Relaxed point defects in PdCu2Zn5 (I4/mmm)

Each is one defect in a periodic cell, named by the atoms that it adds and removes. Nearby atoms may have rearranged, and its site needn't be the most stable one. Unless it was free, the lattice is the bulk crystal's, which may come from another functional.

One Pd vacancy (Cu18Pd8Zn45), relaxed in r2SCAN:
71
Lattice="5.8172 5.8172 7.0027 5.8172 -5.8172 7.0027 23.2688 0 14.0054" pbc="T T T"
Zn 1.899 0 1.8
Cu 3.887 0 3.451
Zn 5.817 0 5.194
Zn 7.78 -3.855 7.003
Pd 5.817 -2.004 7.003
Pd 9.723 -1.912 7.003
Zn 7.755 0 7.003
Zn 11.634 0 7.003
Pd 9.723 1.912 7.003
Pd 5.817 2.004 7.003
Zn 7.78 3.855 7.003
Zn 9.711 -3.867 8.847
Zn 7.767 -1.923 8.847
Zn 7.767 1.923 8.847
Zn 9.711 3.867 8.847
Zn 11.634 -1.934 8.871
Zn 9.7 0 8.871
Zn 13.568 0 8.871
Zn 11.634 1.934 8.871
Cu 9.695 -1.939 10.501
Cu 13.573 -1.939 10.501
Cu 9.695 1.939 10.501
Cu 13.573 1.939 10.501
Cu 11.634 -3.887 10.555
Cu 11.634 0 10.58
Cu 15.522 0 10.555
Cu 11.634 3.887 10.555
Zn 13.584 -3.894 12.161
Zn 15.528 -1.95 12.161
Zn 11.634 -1.899 12.205
Zn 13.534 0 12.205
Zn 17.452 0 12.197
Zn 11.634 1.899 12.205
Zn 15.528 1.95 12.161
Zn 13.584 3.894 12.161
Pd 19.363 -3.906 14.005
Zn 21.306 -1.963 14.005
Zn 17.452 -1.938 14.005
Pd 15.448 0 14.005
Pd 19.455 0 14.005
Zn 17.452 1.938 14.005
Zn 21.306 1.963 14.005
Pd 19.363 3.906 14.005
Zn 21.319 -3.894 15.849
Zn 19.375 -1.95 15.849
Zn 23.269 -1.899 15.806
Zn 17.452 0 15.814
Zn 21.369 0 15.806
Zn 23.269 1.899 15.806
Zn 19.375 1.95 15.849
Zn 21.319 3.894 15.849
Cu 23.269 0 17.431
Cu 23.269 -3.887 17.456
Cu 21.33 -1.939 17.51
Cu 25.208 -1.939 17.51
Cu 19.381 0 17.456
Cu 21.33 1.939 17.51
Cu 25.208 1.939 17.51
Cu 23.269 3.887 17.456
Zn 23.269 -1.934 19.14
Zn 21.335 0 19.14
Zn 25.203 0 19.14
Zn 23.269 1.934 19.14
Zn 25.192 -3.867 19.164
Zn 27.136 -1.923 19.164
Zn 27.136 1.923 19.164
Zn 25.192 3.867 19.164
Zn 27.148 0 21.008
Zn 29.086 0 22.817
Cu 31.016 0 24.56
Zn 33.004 0 26.211

One Cu vacancy (Cu17Pd9Zn45), relaxed in r2SCAN:
71
Lattice="5.8172 5.8172 7.0027 5.8172 -5.8172 7.0027 23.2688 0 14.0054" pbc="T T T"
Zn 1.876 0 1.985
Cu 3.876 0 3.471
Zn 5.817 0 5.154
Zn 7.761 0 6.974
Zn 7.731 -3.903 7.075
Zn 7.731 3.903 7.075
Zn 9.718 -3.863 8.84
Zn 7.771 -1.917 8.84
Zn 11.634 -1.916 8.798
Zn 9.718 0 8.798
Zn 13.551 0 8.798
Zn 7.771 1.917 8.84
Zn 11.634 1.916 8.798
Zn 9.718 3.863 8.84
Cu 11.634 -3.859 10.535
Cu 9.729 -1.905 10.468
Cu 13.539 -1.905 10.468
Cu 11.634 0 10.535
Cu 15.494 0 10.535
Cu 9.729 1.905 10.468
Cu 13.539 1.905 10.468
Cu 11.634 3.859 10.535
Zn 13.542 -3.855 12.179
Zn 11.634 -1.92 12.197
Zn 15.49 -1.907 12.179
Zn 13.554 0 12.197
Zn 17.452 0 12.157
Zn 11.634 1.92 12.197
Zn 15.49 1.907 12.179
Zn 13.542 3.855 12.179
Pd 15.509 -3.875 13.956
Zn 17.452 -1.944 13.977
Pd 15.503 0 14.037
Pd 19.4 0 14.037
Zn 17.452 1.944 13.977
Pd 15.509 3.875 13.956
Zn 21.355 -1.914 14.077
Pd 23.269 0 14.094
Zn 21.355 1.914 14.077
Zn 21.315 -3.901 15.842
Zn 19.368 -1.954 15.842
Zn 19.368 1.954 15.842
Zn 21.315 3.901 15.842
Zn 17.452 0 15.858
Zn 23.269 -1.876 15.991
Zn 21.393 0 15.991
Zn 23.269 1.876 15.991
Cu 23.269 -3.876 17.476
Cu 19.392 0 17.476
Cu 23.269 3.876 17.476
Cu 21.249 -2.019 17.554
Cu 25.288 -2.019 17.554
Cu 21.249 2.019 17.554
Cu 25.288 2.019 17.554
Zn 23.269 -1.891 19.056
Zn 21.378 0 19.056
Zn 25.16 0 19.056
Zn 23.269 1.891 19.056
Zn 25.231 -3.91 19.181
Zn 27.179 -1.962 19.181
Zn 27.179 1.962 19.181
Zn 25.231 3.91 19.181
Zn 23.269 0 20.899
Pd 25.211 -1.943 20.959
Pd 29.086 -1.948 21.04
Zn 27.142 0 20.979
Pd 25.211 1.943 20.959
Pd 29.086 1.948 21.04
Zn 29.086 0 22.861
Cu 31.044 0 24.54
Zn 32.983 0 26.203

One Zn vacancy (Cu18Pd9Zn44), relaxed in r2SCAN:
71
Lattice="5.8172 5.8172 7.0027 5.8172 -5.8172 7.0027 23.2688 0 14.0054" pbc="T T T"
Pd 0 0 0
Zn 1.922 0 1.879
Cu 3.849 0 3.503
Zn 5.817 0 5.134
Zn 7.719 -3.915 7.003
Pd 9.601 -2.034 7.003
Pd 5.817 -1.94 7.003
Zn 7.743 0 7.003
Pd 5.817 1.94 7.003
Pd 9.601 2.034 7.003
Zn 7.719 3.915 7.003
Zn 11.634 -1.883 8.691
Zn 9.752 0 8.691
Zn 13.517 0 8.691
Zn 11.634 1.883 8.691
Zn 9.671 -3.903 8.874
Zn 7.732 -1.963 8.874
Zn 7.732 1.963 8.874
Zn 9.671 3.903 8.874
Cu 9.73 -1.904 10.4
Cu 13.539 -1.904 10.4
Cu 11.634 0 10.438
Cu 9.73 1.904 10.4
Cu 13.539 1.904 10.4
Cu 11.634 -3.849 10.502
Cu 15.483 0 10.502
Cu 11.634 3.849 10.502
Zn 13.549 -3.854 12.134
Zn 11.634 -1.922 12.126
Zn 15.488 -1.915 12.134
Zn 13.556 0 12.126
Zn 17.452 0 12.137
Zn 11.634 1.922 12.126
Zn 15.488 1.915 12.134
Zn 13.549 3.854 12.134
Pd 19.485 -3.784 14.005
Zn 17.452 -1.926 14.005
Zn 21.367 -1.902 14.005
Pd 15.512 0 14.005
Pd 19.391 0 14.005
Zn 17.452 1.926 14.005
Zn 21.367 1.902 14.005
Pd 19.485 3.784 14.005
Zn 21.354 -3.854 15.877
Zn 19.415 -1.915 15.877
Zn 23.269 -1.922 15.885
Zn 17.452 0 15.874
Zn 21.347 0 15.885
Zn 19.415 1.915 15.877
Zn 23.269 1.922 15.885
Zn 21.354 3.854 15.877
Cu 23.269 -3.849 17.508
Cu 19.42 0 17.508
Cu 23.269 3.849 17.508
Cu 21.365 -1.904 17.61
Cu 25.173 -1.904 17.61
Cu 23.269 0 17.573
Cu 21.365 1.904 17.61
Cu 25.173 1.904 17.61
Zn 25.232 -3.903 19.137
Zn 27.171 -1.963 19.137
Zn 27.171 1.963 19.137
Zn 25.232 3.903 19.137
Zn 23.269 -1.883 19.32
Zn 21.386 0 19.32
Zn 25.151 0 19.32
Zn 23.269 1.883 19.32
Zn 27.16 0 21.008
Zn 29.086 0 22.877
Cu 31.054 0 24.508
Zn 32.981 0 26.132
